Relaxed structures from a DFT study of an adlayer of N(CH3)2 on Si-terminated ZrSi2(021) (axes c < a < b)

They can include metastable forms and reference structures, such as a clean host or a free molecule. Learned potentials proposed many of the starting structures, and made any amorphous part.

A slab (C2H6NSi36Zr18), relaxed in rev-vdW-DF2 with the first 30 atoms held:
63
Lattice="9.9472 0 0 -3.7619 9.2084 0 0 0 27.5" pbc="T T F"
Si 2.498 0.55 6
Si 4.559 3.619 6
Si 6.621 6.689 6
Si 7.399 1.712 6.352
Si -0.487 4.781 6.352
Si 1.575 7.851 6.352
Zr 9.669 0.187 7.045
Zr 1.783 3.256 7.045
Zr 3.845 6.326 7.045
Zr 4.782 1.242 7.301
Zr 6.844 4.311 7.301
Zr -1.041 7.381 7.301
Si -0.833 2.787 7.993
Si 1.229 5.856 7.993
Si 3.291 8.926 7.993
Si 2.007 0.879 8.345
Si 4.068 3.949 8.345
Si 6.13 7.018 8.345
Si 5.917 2.707 9.291
Si -1.969 5.777 9.291
Si 0.093 8.846 9.291
Si 8.756 0.8 9.642
Si 0.871 3.869 9.642
Si 2.932 6.939 9.642
Zr 3.141 2.345 10.335
Zr 5.202 5.414 10.335
Zr -2.683 8.484 10.335
Zr 6.14 0.33 10.591
Zr 8.202 3.4 10.591
Zr 0.316 6.469 10.591
Si 0.503 1.889 11.279
Si 2.577 4.959 11.264
Si 4.631 8.017 11.264
Si 5.413 3.05 11.656
Si -2.477 6.113 11.656
Si -0.399 9.177 11.652
Si 7.252 1.819 12.589
Si -0.641 4.876 12.589
Si 1.416 7.958 12.592
Si 2.277 2.955 13.009
Si 4.333 5.998 12.954
Si -3.574 9.052 13.008
Zr 4.594 1.393 13.634
Zr 6.647 4.444 13.626
Zr -1.252 7.498 13.634
Zr 1.693 5.563 13.844
Zr 3.737 8.607 13.844
Zr -0.37 2.476 13.925
Si 1.918 0.938 14.426
Si 3.951 4.108 14.495
Si 5.939 7.067 14.495
Si 7.024 1.94 14.925
Si -0.84 5.041 14.925
Si 1.217 8.091 14.935
N 0.892 1.629 15.806
H 2.068 3.388 16.106
H 5.89 9.085 16.106
C 0.226 0.646 16.689
C 1.551 2.616 16.689
H 0.964 0.149 17.346
H 9.432 1.17 17.314
H 2.288 2.119 17.347
H 0.786 3.106 17.312

A slab (C2H6NSi36Zr18), relaxed in rev-vdW-DF2 with the first 30 atoms held:
63
Lattice="9.9472 0 0 -3.7619 9.2084 0 0 0 27.5" pbc="T T F"
Si 2.498 0.55 6
Si 4.559 3.619 6
Si 6.621 6.689 6
Si 7.399 1.712 6.352
Si -0.487 4.781 6.352
Si 1.575 7.851 6.352
Zr 9.669 0.187 7.045
Zr 1.783 3.256 7.045
Zr 3.845 6.326 7.045
Zr 4.782 1.242 7.301
Zr 6.844 4.311 7.301
Zr -1.041 7.381 7.301
Si -0.833 2.787 7.993
Si 1.229 5.856 7.993
Si 3.291 8.926 7.993
Si 2.007 0.879 8.345
Si 4.068 3.949 8.345
Si 6.13 7.018 8.345
Si 5.917 2.707 9.291
Si -1.969 5.777 9.291
Si 0.093 8.846 9.291
Si 8.756 0.8 9.642
Si 0.871 3.869 9.642
Si 2.932 6.939 9.642
Zr 3.141 2.345 10.335
Zr 5.202 5.414 10.335
Zr -2.683 8.484 10.335
Zr 6.14 0.33 10.591
Zr 8.202 3.4 10.591
Zr 0.316 6.469 10.591
Si 0.511 1.878 11.267
Si 2.572 4.952 11.296
Si 4.635 8.018 11.27
Si 3.345 0.003 11.642
Si 5.395 3.061 11.654
Si -2.475 6.104 11.678
Si 7.206 1.828 12.591
Si -0.606 4.872 12.623
Si 1.4 7.968 12.576
Si 2.248 2.962 13.015
Si 4.302 6.008 13.005
Si -3.595 9.063 12.969
Zr 4.543 1.416 13.624
Zr -1.275 7.584 13.591
Zr 6.587 4.449 13.671
Zr -0.415 2.439 13.811
Zr 3.714 8.636 13.849
Zr 1.657 5.596 13.957
Si 1.821 0.942 14.433
Si 3.888 4.095 14.537
Si 5.91 7.161 14.536
Si 7.014 1.958 14.936
Si 1.181 8.166 14.893
Si -1.078 5.248 14.965
H 0.768 2.811 15.702
N 0.409 4.932 16.008
C 0.565 3.556 16.506
H 0.171 6.838 16.947
H -0.297 3.229 17.113
H 1.485 3.48 17.11
C 0.504 5.823 17.195
H 1.549 5.864 17.54
H -0.131 5.433 18.011

A slab (C4H12N2Si36Zr18), relaxed in rev-vdW-DF2 with the first 30 atoms held:
72
Lattice="9.9472 0 0 -3.7619 9.2084 0 0 0 27.5" pbc="T T F"
Si 2.498 0.55 6
Si 4.559 3.619 6
Si 6.621 6.689 6
Si 7.399 1.712 6.352
Si -0.487 4.781 6.352
Si 1.575 7.851 6.352
Zr 9.669 0.187 7.045
Zr 1.783 3.256 7.045
Zr 3.845 6.326 7.045
Zr 4.782 1.242 7.301
Zr 6.844 4.311 7.301
Zr -1.041 7.381 7.301
Si -0.833 2.787 7.993
Si 1.229 5.856 7.993
Si 3.291 8.926 7.993
Si 2.007 0.879 8.345
Si 4.068 3.949 8.345
Si 6.13 7.018 8.345
Si 5.917 2.707 9.291
Si -1.969 5.777 9.291
Si 0.093 8.846 9.291
Si 8.756 0.8 9.642
Si 0.871 3.869 9.642
Si 2.932 6.939 9.642
Zr 3.141 2.345 10.335
Zr 5.202 5.414 10.335
Zr -2.683 8.484 10.335
Zr 6.14 0.33 10.591
Zr 8.202 3.4 10.591
Zr 0.316 6.469 10.591
Si 0.498 1.89 11.268
Si 2.572 4.955 11.254
Si 4.627 8.012 11.283
Si 5.412 3.046 11.649
Si -2.455 6.094 11.636
Si -0.392 9.18 11.643
Si 7.254 1.815 12.573
Si -0.627 4.87 12.574
Si 1.425 7.958 12.573
Si 2.284 2.963 12.988
Si 4.339 5.989 13.011
Si -3.571 9.1 13.033
Zr 4.587 1.403 13.63
Zr 6.665 4.408 13.608
Zr -1.238 7.503 13.609
Zr 1.694 5.565 13.816
Zr 3.718 8.625 13.79
Zr -0.366 2.487 13.911
Si 1.933 0.963 14.432
Si 3.933 4.062 14.486
Si 6.061 7.024 14.473
Si 7.026 1.928 14.908
Si -0.834 5.046 14.901
Si 1.201 8.101 14.909
N 0.897 1.698 15.796
H 2.088 3.442 16.118
H 3.671 7.08 16.067
H 5.887 9.173 16.066
N 5.767 6.796 16.199
C 0.197 0.736 16.664
C 1.553 2.674 16.69
H -2.164 6.47 16.742
C 4.468 6.973 16.822
C 6.787 6.526 17.199
H 9.379 1.267 17.254
H 0.783 3.171 17.303
H 0.911 0.251 17.356
H 2.275 2.165 17.356
H 4.204 6.091 17.435
H 4.446 7.864 17.482
H 6.582 5.567 17.713
H 6.803 7.321 17.969

A slab (C4H12N2Si36Zr18), relaxed in rev-vdW-DF2 with the first 30 atoms held:
72
Lattice="9.9472 0 0 -3.7619 9.2084 0 0 0 27.5" pbc="T T F"
Si 2.498 0.55 6
Si 4.559 3.619 6
Si 6.621 6.689 6
Si 7.399 1.712 6.352
Si -0.487 4.781 6.352
Si 1.575 7.851 6.352
Zr 9.669 0.187 7.045
Zr 1.783 3.256 7.045
Zr 3.845 6.326 7.045
Zr 4.782 1.242 7.301
Zr 6.844 4.311 7.301
Zr -1.041 7.381 7.301
Si -0.833 2.787 7.993
Si 1.229 5.856 7.993
Si 3.291 8.926 7.993
Si 2.007 0.879 8.345
Si 4.068 3.949 8.345
Si 6.13 7.018 8.345
Si 5.917 2.707 9.291
Si -1.969 5.777 9.291
Si 0.093 8.846 9.291
Si 8.756 0.8 9.642
Si 0.871 3.869 9.642
Si 2.932 6.939 9.642
Zr 3.141 2.345 10.335
Zr 5.202 5.414 10.335
Zr -2.683 8.484 10.335
Zr 6.14 0.33 10.591
Zr 8.202 3.4 10.591
Zr 0.316 6.469 10.591
Si 0.5 1.89 11.274
Si 2.572 4.958 11.253
Si 4.627 8.016 11.279
Si 5.417 3.039 11.644
Si -2.45 6.096 11.634
Si -0.397 9.179 11.647
Si 7.264 1.807 12.569
Si -0.624 4.868 12.579
Si 1.417 7.956 12.573
Si 2.292 2.964 12.989
Si 4.322 5.984 12.977
Si -3.571 9.081 13.063
Zr 4.594 1.4 13.627
Zr 6.665 4.408 13.589
Zr -1.239 7.497 13.623
Zr 1.7 5.567 13.825
Zr 3.71 8.619 13.792
Zr -0.359 2.486 13.917
Si 1.949 0.972 14.429
Si 3.952 4.078 14.487
Si 6.011 6.986 14.477
Si 7.032 1.939 14.904
Si -0.828 5.053 14.908
Si 1.2 8.095 14.906
N 0.939 1.712 15.803
H 2.09 3.485 16.109
H 6.003 9.151 16.073
N 5.631 6.891 16.196
H 4.002 8.275 16.185
C 0.278 0.727 16.674
C 1.588 2.7 16.686
H 7.275 5.686 16.738
C 4.389 7.394 16.745
H 3.587 6.631 16.754
C 6.323 6.042 17.154
H -0.502 1.228 17.271
H 2.338 2.208 17.335
H 0.819 3.172 17.319
H 1.01 0.253 17.356
H 5.716 5.155 17.425
H 4.539 7.761 17.779
H 6.538 6.609 18.08

A slab (C4H12N2Si36Zr18), relaxed in rev-vdW-DF2 with the first 30 atoms held:
72
Lattice="9.9472 0 0 -3.7619 9.2084 0 0 0 27.5" pbc="T T F"
Si 2.498 0.55 6
Si 4.559 3.619 6
Si 6.621 6.689 6
Si 7.399 1.712 6.352
Si -0.487 4.781 6.352
Si 1.575 7.851 6.352
Zr 9.669 0.187 7.045
Zr 1.783 3.256 7.045
Zr 3.845 6.326 7.045
Zr 4.782 1.242 7.301
Zr 6.844 4.311 7.301
Zr -1.041 7.381 7.301
Si -0.833 2.787 7.993
Si 1.229 5.856 7.993
Si 3.291 8.926 7.993
Si 2.007 0.879 8.345
Si 4.068 3.949 8.345
Si 6.13 7.018 8.345
Si 5.917 2.707 9.291
Si -1.969 5.777 9.291
Si 0.093 8.846 9.291
Si 8.756 0.8 9.642
Si 0.871 3.869 9.642
Si 2.932 6.939 9.642
Zr 3.141 2.345 10.335
Zr 5.202 5.414 10.335
Zr -2.683 8.484 10.335
Zr 6.14 0.33 10.591
Zr 8.202 3.4 10.591
Zr 0.316 6.469 10.591
Si 0.498 1.89 11.268
Si 2.572 4.956 11.254
Si 4.627 8.012 11.282
Si 5.412 3.046 11.649
Si -2.455 6.094 11.636
Si -0.392 9.18 11.643
Si 7.255 1.815 12.573
Si -0.626 4.87 12.574
Si 1.425 7.958 12.573
Si 2.285 2.964 12.988
Si 4.339 5.989 13.01
Si -3.571 9.099 13.034
Zr 4.588 1.403 13.629
Zr 6.665 4.408 13.608
Zr -1.238 7.503 13.609
Zr 1.694 5.566 13.817
Zr 3.718 8.624 13.791
Zr -0.366 2.487 13.911
Si 1.934 0.963 14.431
Si 3.934 4.063 14.486
Si 6.062 7.024 14.471
Si 7.027 1.927 14.908
Si -0.833 5.046 14.901
Si 1.198 8.102 14.909
N 0.899 1.699 15.795
H 3.672 7.112 16.049
H 2.087 3.445 16.116
H 5.892 9.172 16.069
N 5.762 6.804 16.196
C 0.201 0.736 16.665
C 1.555 2.676 16.688
H -2.176 6.452 16.747
C 4.462 6.995 16.81
C 6.774 6.523 17.201
H 9.383 1.268 17.255
H 0.785 3.172 17.302
H 0.916 0.252 17.356
H 2.279 2.168 17.353
H 4.18 6.116 17.421
H 4.445 7.887 17.471
H 6.555 5.568 17.716
H 6.8 7.32 17.968

A slab (C4H12N2Si36Zr18), relaxed in rev-vdW-DF2 with the first 30 atoms held:
72
Lattice="9.9472 0 0 -3.7619 9.2084 0 0 0 27.5" pbc="T T F"
Si 2.498 0.55 6
Si 4.559 3.619 6
Si 6.621 6.689 6
Si 7.399 1.712 6.352
Si -0.487 4.781 6.352
Si 1.575 7.851 6.352
Zr 9.669 0.187 7.045
Zr 1.783 3.256 7.045
Zr 3.845 6.326 7.045
Zr 4.782 1.242 7.301
Zr 6.844 4.311 7.301
Zr -1.041 7.381 7.301
Si -0.833 2.787 7.993
Si 1.229 5.856 7.993
Si 3.291 8.926 7.993
Si 2.007 0.879 8.345
Si 4.068 3.949 8.345
Si 6.13 7.018 8.345
Si 5.917 2.707 9.291
Si -1.969 5.777 9.291
Si 0.093 8.846 9.291
Si 8.756 0.8 9.642
Si 0.871 3.869 9.642
Si 2.932 6.939 9.642
Zr 3.141 2.345 10.335
Zr 5.202 5.414 10.335
Zr -2.683 8.484 10.335
Zr 6.14 0.33 10.591
Zr 8.202 3.4 10.591
Zr 0.316 6.469 10.591
Si 0.5 1.887 11.27
Si 2.574 4.956 11.253
Si 4.625 8.016 11.282
Si 5.428 3.062 11.633
Si -2.474 6.113 11.643
Si -0.381 9.151 11.664
Si 7.255 1.813 12.573
Si -0.653 4.873 12.586
Si 1.473 7.929 12.615
Si 2.241 2.947 12.968
Si 4.326 6.021 12.982
Si -3.599 9.048 13.012
Zr 4.576 1.442 13.58
Zr 6.635 4.466 13.61
Zr -1.289 7.487 13.654
Zr 1.668 5.52 13.79
Zr -0.388 2.484 13.912
Zr 3.72 8.638 13.935
Si 1.899 0.948 14.402
Si 3.949 4.027 14.399
Si 5.956 7.09 14.51
Si 6.998 2 14.887
Si -0.85 5.041 14.927
Si 0.995 8.302 14.958
H 2.843 5.869 15.696
N 0.899 1.654 15.8
N 2.47 7.981 16.021
H 2.097 3.397 16.062
H 5.886 9.127 16.12
C 2.621 6.601 16.507
C 0.235 0.686 16.695
C 1.573 2.643 16.663
H 6.026 0.681 16.952
H 1.747 6.266 17.094
H 3.53 6.52 17.128
C 2.547 8.863 17.213
H 0.975 0.182 17.345
H -0.492 1.224 17.326
H 2.313 2.147 17.32
H 0.819 3.152 17.288
H 3.577 8.863 17.605
H 1.867 8.494 18.003

A slab (C6H18N3Si36Zr18), relaxed in rev-vdW-DF2 with the first 30 atoms held:
81
Lattice="9.9472 0 0 -3.7619 9.2084 0 0 0 27.5" pbc="T T F"
Si 2.498 0.55 6
Si 4.559 3.619 6
Si 6.621 6.689 6
Si 7.399 1.712 6.352
Si -0.487 4.781 6.352
Si 1.575 7.851 6.352
Zr 9.669 0.187 7.045
Zr 1.783 3.256 7.045
Zr 3.845 6.326 7.045
Zr 4.782 1.242 7.301
Zr 6.844 4.311 7.301
Zr -1.041 7.381 7.301
Si -0.833 2.787 7.993
Si 1.229 5.856 7.993
Si 3.291 8.926 7.993
Si 2.007 0.879 8.345
Si 4.068 3.949 8.345
Si 6.13 7.018 8.345
Si 5.917 2.707 9.291
Si -1.969 5.777 9.291
Si 0.093 8.846 9.291
Si 8.756 0.8 9.642
Si 0.871 3.869 9.642
Si 2.932 6.939 9.642
Zr 3.141 2.345 10.335
Zr 5.202 5.414 10.335
Zr -2.683 8.484 10.335
Zr 6.14 0.33 10.591
Zr 8.202 3.4 10.591
Zr 0.316 6.469 10.591
Si 0.504 1.88 11.28
Si 2.558 4.959 11.266
Si 4.637 8.024 11.256
Si 5.439 3.039 11.644
Si -2.463 6.107 11.646
Si -0.384 9.157 11.64
Si 7.264 1.81 12.566
Si -0.644 4.883 12.594
Si 1.45 7.933 12.577
Si 2.265 2.961 13.049
Si 4.344 6.029 12.989
Si -3.529 9.058 13.032
Zr 4.604 1.363 13.614
Zr 6.645 4.465 13.607
Zr -1.212 7.472 13.595
Zr -0.391 2.505 13.799
Zr 3.769 8.631 13.822
Zr 1.676 5.543 13.914
Si 4.003 4.054 14.449
Si 1.969 0.894 14.471
Si 6.024 7.104 14.463
Si 7.045 1.962 14.898
Si 1.228 8.115 14.902
Si -0.773 4.924 15.082
N 2.968 4.812 15.807
H 9.557 0.773 16.126
H 4.149 6.574 16.072
N 1.724 0.711 16.216
H 1.843 3.046 16.168
H -1.332 7.234 16.599
H 3.779 0.635 16.708
C 2.271 3.889 16.719
N -1.389 5.143 16.722
C 3.616 5.822 16.666
C 0.426 0.769 16.866
H 8.43 3.086 17.135
C 2.795 0.657 17.197
H 1.456 4.429 17.231
H 2.843 6.335 17.263
C -1.707 6.442 17.265
H 4.341 5.339 17.351
H 7.145 6.594 17.374
H 0.333 1.671 17.504
H 2.977 3.511 17.481
H -3.49 9.093 17.515
C 8.209 4.052 17.608
H -1.063 8.967 17.834
H 2.763 1.532 17.871
H 7.13 4.062 17.863
H -1.237 6.574 18.26
H -1.168 4.118 18.556

A slab (C6H18N3Si36Zr18), relaxed in rev-vdW-DF2 with the first 30 atoms held:
81
Lattice="9.9472 0 0 -3.7619 9.2084 0 0 0 27.5" pbc="T T F"
Si 2.498 0.55 6
Si 4.559 3.619 6
Si 6.621 6.689 6
Si 7.399 1.712 6.352
Si -0.487 4.781 6.352
Si 1.575 7.851 6.352
Zr 9.669 0.187 7.045
Zr 1.783 3.256 7.045
Zr 3.845 6.326 7.045
Zr 4.782 1.242 7.301
Zr 6.844 4.311 7.301
Zr -1.041 7.381 7.301
Si -0.833 2.787 7.993
Si 1.229 5.856 7.993
Si 3.291 8.926 7.993
Si 2.007 0.879 8.345
Si 4.068 3.949 8.345
Si 6.13 7.018 8.345
Si 5.917 2.707 9.291
Si -1.969 5.777 9.291
Si 0.093 8.846 9.291
Si 8.756 0.8 9.642
Si 0.871 3.869 9.642
Si 2.932 6.939 9.642
Zr 3.141 2.345 10.335
Zr 5.202 5.414 10.335
Zr -2.683 8.484 10.335
Zr 6.14 0.33 10.591
Zr 8.202 3.4 10.591
Zr 0.316 6.469 10.591
Si 0.499 1.87 11.28
Si 2.563 4.957 11.274
Si 4.636 8.029 11.251
Si 5.44 3.035 11.646
Si -0.386 9.16 11.639
Si -2.465 6.106 11.65
Si 7.247 1.815 12.576
Si -0.618 4.869 12.579
Si 1.449 7.932 12.571
Si 2.265 2.957 13.046
Si 4.354 6.02 13.002
Si -3.535 9.048 13.026
Zr 4.593 1.357 13.594
Zr 6.658 4.466 13.617
Zr -1.206 7.467 13.608
Zr -0.409 2.472 13.808
Zr 3.769 8.661 13.825
Zr 1.703 5.556 13.913
Si 1.947 0.877 14.473
Si 4.019 4.02 14.466
Si 6.005 7.124 14.488
Si -0.861 4.987 14.915
Si 1.242 8.125 14.894
Si 7.099 1.924 15.056
N 2.956 4.784 15.807
H 9.536 0.875 16.134
H 1.782 3.038 16.1
H 4.145 6.533 16.112
N 1.694 0.681 16.212
H 3.74 0.479 16.698
C 2.241 3.841 16.684
H 6.396 4.152 16.737
C 3.566 5.799 16.688
N 6.776 2.084 16.781
C 0.406 0.8 16.87
H 7.131 0.036 17.103
C 2.755 0.472 17.183
H 1.447 4.378 17.228
H 2.765 6.334 17.226
H 2.939 3.396 17.419
H 4.237 5.323 17.426
H 0.366 1.691 17.533
C 6.418 3.314 17.451
H -3.561 9.116 17.492
C 6.841 0.938 17.665
H -1.135 8.71 17.701
H 5.419 3.24 17.928
H 2.743 1.266 17.955
H 5.862 0.736 18.145
H 7.149 3.566 18.244
H 7.583 1.098 18.472

A slab (C6H18N3Si36Zr18), relaxed in rev-vdW-DF2 with the first 30 atoms held:
81
Lattice="9.9472 0 0 -3.7619 9.2084 0 0 0 27.5" pbc="T T F"
Si 2.498 0.55 6
Si 4.559 3.619 6
Si 6.621 6.689 6
Si 7.399 1.712 6.352
Si -0.487 4.781 6.352
Si 1.575 7.851 6.352
Zr 9.669 0.187 7.045
Zr 1.783 3.256 7.045
Zr 3.845 6.326 7.045
Zr 4.782 1.242 7.301
Zr 6.844 4.311 7.301
Zr -1.041 7.381 7.301
Si -0.833 2.787 7.993
Si 1.229 5.856 7.993
Si 3.291 8.926 7.993
Si 2.007 0.879 8.345
Si 4.068 3.949 8.345
Si 6.13 7.018 8.345
Si 5.917 2.707 9.291
Si -1.969 5.777 9.291
Si 0.093 8.846 9.291
Si 8.756 0.8 9.642
Si 0.871 3.869 9.642
Si 2.932 6.939 9.642
Zr 3.141 2.345 10.335
Zr 5.202 5.414 10.335
Zr -2.683 8.484 10.335
Zr 6.14 0.33 10.591
Zr 8.202 3.4 10.591
Zr 0.316 6.469 10.591
Si 0.504 1.878 11.281
Si 2.558 4.959 11.266
Si 4.637 8.023 11.255
Si 5.44 3.039 11.644
Si -2.464 6.107 11.646
Si -0.384 9.156 11.64
Si 7.266 1.81 12.568
Si -0.644 4.884 12.592
Si 1.45 7.93 12.578
Si 2.266 2.961 13.047
Si 4.34 6.026 12.987
Si -3.53 9.059 13.032
Zr 4.606 1.361 13.612
Zr 6.645 4.465 13.611
Zr -1.214 7.473 13.598
Zr -0.389 2.509 13.798
Zr 3.768 8.629 13.822
Zr 1.676 5.54 13.916
Si 4.002 4.047 14.445
Si 1.968 0.891 14.469
Si 6.016 7.1 14.459
Si 7.054 1.962 14.902
Si 1.226 8.113 14.904
Si -0.784 4.944 15.082
N 2.966 4.793 15.807
H 4.15 6.551 16.082
H 9.594 0.607 16.179
N 1.762 0.659 16.215
H 1.829 3.03 16.156
H -1.624 7.188 16.621
H 3.826 0.81 16.663
C 2.272 3.861 16.714
N -1.401 5.105 16.728
C 3.615 5.798 16.672
C 0.48 0.62 16.898
H 8.672 3.043 17.11
C 2.862 0.649 17.166
H 1.466 4.401 17.241
H 2.842 6.311 17.27
C -1.822 6.356 17.313
H 4.337 5.311 17.357
H 2.981 3.465 17.463
H 7.037 6.364 17.534
H -3.368 8.917 17.522
H 0.359 1.494 17.57
C -1.587 3.971 17.609
H -0.848 8.896 17.71
H 2.731 1.443 17.923
H 7.298 3.851 17.904
H -1.279 6.55 18.259
H -0.991 4.088 18.536

A slab (C8H24N4Si36Zr18), relaxed in rev-vdW-DF2 with the first 30 atoms held:
90
Lattice="9.9472 0 0 -3.7619 9.2084 0 0 0 27.5" pbc="T T F"
Si 2.498 0.55 6
Si 4.559 3.619 6
Si 6.621 6.689 6
Si 7.399 1.712 6.352
Si -0.487 4.781 6.352
Si 1.575 7.851 6.352
Zr 9.669 0.187 7.045
Zr 1.783 3.256 7.045
Zr 3.845 6.326 7.045
Zr 4.782 1.242 7.301
Zr 6.844 4.311 7.301
Zr -1.041 7.381 7.301
Si -0.833 2.787 7.993
Si 1.229 5.856 7.993
Si 3.291 8.926 7.993
Si 2.007 0.879 8.345
Si 4.068 3.949 8.345
Si 6.13 7.018 8.345
Si 5.917 2.707 9.291
Si -1.969 5.777 9.291
Si 0.093 8.846 9.291
Si 8.756 0.8 9.642
Si 0.871 3.869 9.642
Si 2.932 6.939 9.642
Zr 3.141 2.345 10.335
Zr 5.202 5.414 10.335
Zr -2.683 8.484 10.335
Zr 6.14 0.33 10.591
Zr 8.202 3.4 10.591
Zr 0.316 6.469 10.591
Si 0.496 1.878 11.277
Si 2.561 4.956 11.267
Si 4.637 8.025 11.251
Si 5.449 3.033 11.646
Si -2.454 6.094 11.648
Si -0.375 9.151 11.638
Si 7.253 1.802 12.59
Si -0.62 4.873 12.594
Si 1.464 7.921 12.576
Si 4.359 6.012 13
Si -3.525 9.057 13.038
Si 2.275 2.957 13.057
Zr 4.604 1.35 13.586
Zr 6.666 4.453 13.609
Zr -1.201 7.459 13.593
Zr -0.397 2.503 13.837
Zr 3.783 8.646 13.828
Zr 1.696 5.543 13.908
Si 1.975 0.877 14.457
Si 4.03 4.029 14.464
Si 6.039 7.097 14.458
Si 1.242 8.123 14.9
Si 7.128 1.939 15.08
Si -0.796 4.954 15.106
N 2.996 4.82 15.805
H 4.191 6.574 16.064
N 1.752 0.72 16.209
H 9.588 0.673 16.188
H 1.822 3.083 16.182
H 3.815 0.861 16.617
H -1.776 7.201 16.59
C 2.249 3.939 16.716
C 3.608 5.858 16.657
N 6.649 1.94 16.783
N -1.243 5.181 16.807
C 0.479 0.615 16.899
H 6.006 3.935 16.896
H 7.418 0.002 17.059
C 2.861 0.718 17.145
H 1.434 4.518 17.172
H 2.807 6.41 17.178
H -0.85 3.188 17.347
C 5.884 2.983 17.433
H 4.276 5.402 17.413
C -1.591 6.458 17.381
H -3.367 8.859 17.438
H 4.804 2.746 17.48
H 2.907 3.578 17.527
C 6.793 0.741 17.584
H 0.369 1.424 17.65
H -0.844 8.971 17.699
H 5.819 0.252 17.798
C -1.019 4.167 17.817
H 2.747 1.523 17.894
H -2.511 6.384 17.997
H -0.779 6.841 18.036
H 6.228 3.124 18.474
H 8.054 4.079 18.485
H -0.15 4.412 18.463
H 7.272 0.978 18.555

A slab (C8H24N4Si36Zr18), relaxed in rev-vdW-DF2 with the first 30 atoms held:
90
Lattice="9.9472 0 0 -3.7619 9.2084 0 0 0 27.5" pbc="T T F"
Si 2.498 0.55 6
Si 4.559 3.619 6
Si 6.621 6.689 6
Si 7.399 1.712 6.352
Si -0.487 4.781 6.352
Si 1.575 7.851 6.352
Zr 9.669 0.187 7.045
Zr 1.783 3.256 7.045
Zr 3.845 6.326 7.045
Zr 4.782 1.242 7.301
Zr 6.844 4.311 7.301
Zr -1.041 7.381 7.301
Si -0.833 2.787 7.993
Si 1.229 5.856 7.993
Si 3.291 8.926 7.993
Si 2.007 0.879 8.345
Si 4.068 3.949 8.345
Si 6.13 7.018 8.345
Si 5.917 2.707 9.291
Si -1.969 5.777 9.291
Si 0.093 8.846 9.291
Si 8.756 0.8 9.642
Si 0.871 3.869 9.642
Si 2.932 6.939 9.642
Zr 3.141 2.345 10.335
Zr 5.202 5.414 10.335
Zr -2.683 8.484 10.335
Zr 6.14 0.33 10.591
Zr 8.202 3.4 10.591
Zr 0.316 6.469 10.591
Si 2.572 4.949 11.246
Si 0.506 1.903 11.286
Si 4.628 8.031 11.27
Si 5.44 3.032 11.647
Si -0.37 9.167 11.633
Si -2.443 6.083 11.651
Si 7.261 1.787 12.606
Si -0.617 4.882 12.585
Si 1.467 7.928 12.563
Si 2.278 2.924 13.009
Si 4.337 5.949 13.008
Si -3.568 9.067 13.063
Zr 4.637 1.358 13.579
Zr 6.66 4.416 13.618
Zr -1.206 7.514 13.586
Zr 1.684 5.514 13.814
Zr -0.399 2.519 13.875
Zr 3.77 8.61 13.911
Si 2.004 0.945 14.447
Si 6.051 7.013 14.433
Si 3.939 3.984 14.464
Si 1.213 8.053 14.88
Si 7.096 1.887 15.104
Si -0.807 5.027 15.078
N 4.98 7.669 15.812
H 0.732 3.039 15.981
H 0.076 0.113 16.111
H 3.788 5.918 16.086
N 1.96 1.315 16.174
H 6.112 4.112 16.603
N 6.367 2.034 16.715
C 4.276 6.704 16.677
C 5.649 8.633 16.698
C 1.126 2.343 16.753
N -0.776 5.414 16.813
H -0.439 9.032 16.772
H 1.323 5.199 16.871
H 7.151 5.944 16.997
H 2.613 9.179 17.104
C 2.67 0.593 17.208
H 8.663 0 17.261
H 0.271 1.934 17.332
C 5.998 3.291 17.325
H 3.501 7.23 17.259
H 1.718 2.981 17.436
H 4.977 6.227 17.388
H 6.299 8.11 17.423
C 0.5 5.629 17.465
C 6.293 0.925 17.645
C -1.866 5.98 17.578
H 0.72 6.712 17.591
H 4.937 3.288 17.652
H 3.293 1.294 17.797
H -1.666 7.038 17.838
H 1.969 0.105 17.915
H 5.329 0.927 18.183
H 6.631 3.51 18.208
H 7.095 0.974 18.412
H 0.513 5.162 18.47
H -2.021 5.431 18.526
